Relaxed surfaces of MgIr5Ag2 (P2/m)

Miller indices refer to the conventional cell with roughly a = 4.7 Å, b = 2.8 Å, c = 9.4 Å, beta = 100.5°. A slab's termination, or an adsorbate's site, needn't be the most stable one. Unless it was free, the lattice is the bulk crystal's, which may come from another functional.

A (001) slab (2 Ag, 5 Ir and 1 Mg atoms), relaxed in r2SCAN with the first 4 atoms held:
8
Lattice="2.7432 0 0 0 4.7642 0 0 0 21.1424" pbc="T T F"
Ag 1.372 0.759 5.904
Ag 0 3.14 5.923
Ir 0 1.555 8.375
Ir 1.372 3.953 8.353
Mg 0 0.014 10.537
Ir 1.372 2.386 10.503
Ir 0 3.198 12.613
Ir 1.372 0.859 12.704

A (001) slab with H2O added as an adsorbate (8 Ag, 2 H, 20 Ir, 4 Mg and 1 O atoms), relaxed in r2SCAN with the first 16 atoms held:
35
Lattice="5.4864 4.7642 0 -5.4864 4.7642 0 0 0 21.1424" pbc="T T F"
Ag -2.743 3.14 5.923
Ag 0 3.14 5.923
Ag 2.743 3.14 5.923
Ag -4.115 5.523 5.904
Ag -1.372 5.523 5.904
Ag 1.372 5.523 5.904
Ag 4.115 5.523 5.904
Ag 0 7.904 5.923
Ir 0 1.555 8.375
Ir -4.115 3.953 8.353
Ir -1.372 3.953 8.353
Ir 1.372 3.953 8.353
Ir 4.115 3.953 8.353
Ir -2.743 6.319 8.375
Ir 0 6.319 8.375
Ir 2.743 6.319 8.375
Mg -0.001 0.021 10.537
Ir -1.353 2.409 10.508
Ir 1.357 2.407 10.509
Mg -2.743 4.788 10.53
Mg 2.747 4.788 10.527
Ir -1.376 7.153 10.492
Ir 1.379 7.161 10.492
Mg 0.002 4.777 10.562
Ir -2.752 3.184 12.603
Ir 2.753 3.192 12.603
Ir 0.001 7.953 12.608
Ir -0.006 3.131 12.657
Ir -4.099 5.596 12.709
Ir -1.383 5.642 12.695
Ir 1.389 5.642 12.694
Ir 4.101 5.595 12.708
O 0.048 3.37 14.998
H 0.352 4.284 15.089
H 0.82 2.823 15.199

A (001) slab with H2O added as an adsorbate (8 Ag, 2 H, 20 Ir, 4 Mg and 1 O atoms), relaxed in r2SCAN with the first 16 atoms held:
35
Lattice="5.4864 4.7642 0 -5.4864 4.7642 0 0 0 21.1424" pbc="T T F"
Ir -4.115 5.617 5.935
Ir -1.372 5.617 5.935
Ir 1.372 5.617 5.935
Ir 4.115 5.617 5.935
Ir -2.743 3.198 6.017
Ir 0 3.198 6.017
Ir 2.743 3.198 6.017
Ir 0 7.962 6.017
Mg 0 0 8.12
Ir -1.372 2.382 8.12
Ir 1.372 2.382 8.12
Mg -2.743 4.764 8.12
Mg 0 4.764 8.12
Mg 2.743 4.764 8.12
Ir -1.372 7.146 8.12
Ir 1.372 7.146 8.12
Ir 0.002 6.33 10.244
Ir 2.741 6.331 10.244
Ir 0.003 1.564 10.25
Ir -4.113 3.937 10.301
Ir -1.375 3.931 10.288
Ir 1.373 3.931 10.292
Ir 4.115 3.929 10.288
Ir -2.746 6.327 10.255
Ag -2.738 3.134 12.726
Ag 0 3.144 12.709
Ag 2.747 3.144 12.724
Ag -1.366 5.522 12.71
Ag 1.373 5.524 12.724
Ag 4.113 5.523 12.698
Ag -0.002 7.899 12.713
Ag -4.109 5.523 12.774
O -4.391 5.543 15.386
H 0.495 1.531 15.457
H -4.963 4.77 15.461

A (001) slab with NH3 added as an adsorbate (8 Ag, 3 H, 20 Ir, 4 Mg and 1 N atoms), relaxed in r2SCAN with the first 16 atoms held:
36
Lattice="5.4864 4.7642 0 -5.4864 4.7642 0 0 0 21.1424" pbc="T T F"
Ag -2.743 3.14 5.923
Ag 0 3.14 5.923
Ag 2.743 3.14 5.923
Ag -4.115 5.523 5.904
Ag -1.372 5.523 5.904
Ag 1.372 5.523 5.904
Ag 4.115 5.523 5.904
Ag 0 7.904 5.923
Ir 0 1.555 8.375
Ir -4.115 3.953 8.353
Ir -1.372 3.953 8.353
Ir 1.372 3.953 8.353
Ir 4.115 3.953 8.353
Ir -2.743 6.319 8.375
Ir 0 6.319 8.375
Ir 2.743 6.319 8.375
Mg 0 0.021 10.534
Ir -1.349 2.414 10.513
Ir 1.349 2.414 10.513
Mg -2.745 4.79 10.526
Mg 2.745 4.79 10.526
Ir -1.385 7.157 10.491
Ir 1.385 7.157 10.491
Mg 0 4.776 10.569
Ir -2.757 3.192 12.602
Ir 2.757 3.193 12.602
Ir 0 7.954 12.606
Ir 0 3.126 12.695
Ir -4.099 5.583 12.709
Ir -1.389 5.647 12.692
Ir 1.388 5.647 12.692
Ir 4.099 5.583 12.709
N -0.001 3.328 14.872
H -0.802 2.822 15.236
H 0.849 2.91 15.235
H -0.052 4.297 15.166

A (001) slab with NH3 added as an adsorbate (8 Ag, 3 H, 20 Ir, 4 Mg and 1 N atoms), relaxed in r2SCAN with the first 16 atoms held:
36
Lattice="5.4864 4.7642 0 -5.4864 4.7642 0 0 0 21.1424" pbc="T T F"
Ir -4.115 5.617 5.935
Ir -1.372 5.617 5.935
Ir 1.372 5.617 5.935
Ir 4.115 5.617 5.935
Ir -2.743 3.198 6.017
Ir 0 3.198 6.017
Ir 2.743 3.198 6.017
Ir 0 7.962 6.017
Mg 0 0 8.12
Ir -1.372 2.382 8.12
Ir 1.372 2.382 8.12
Mg -2.743 4.764 8.12
Mg 0 4.764 8.12
Mg 2.743 4.764 8.12
Ir -1.372 7.146 8.12
Ir 1.372 7.146 8.12
Ir -2.738 6.333 10.242
Ir -0.005 6.333 10.242
Ir -0.007 1.559 10.256
Ir -4.117 3.931 10.285
Ir -1.372 3.932 10.291
Ir 1.374 3.931 10.285
Ir 4.115 3.944 10.308
Ir 2.75 6.323 10.256
Ag 2.737 3.134 12.719
Ag -2.746 3.15 12.709
Ag 0.003 3.15 12.709
Ag -4.108 5.524 12.697
Ag -1.372 5.528 12.73
Ag 1.365 5.524 12.697
Ag 0.006 7.898 12.719
Ag 4.115 5.527 12.812
N 4.115 5.576 15.233
H -0.549 1.289 15.58
H 4.115 4.626 15.584
H 3.292 6.054 15.58
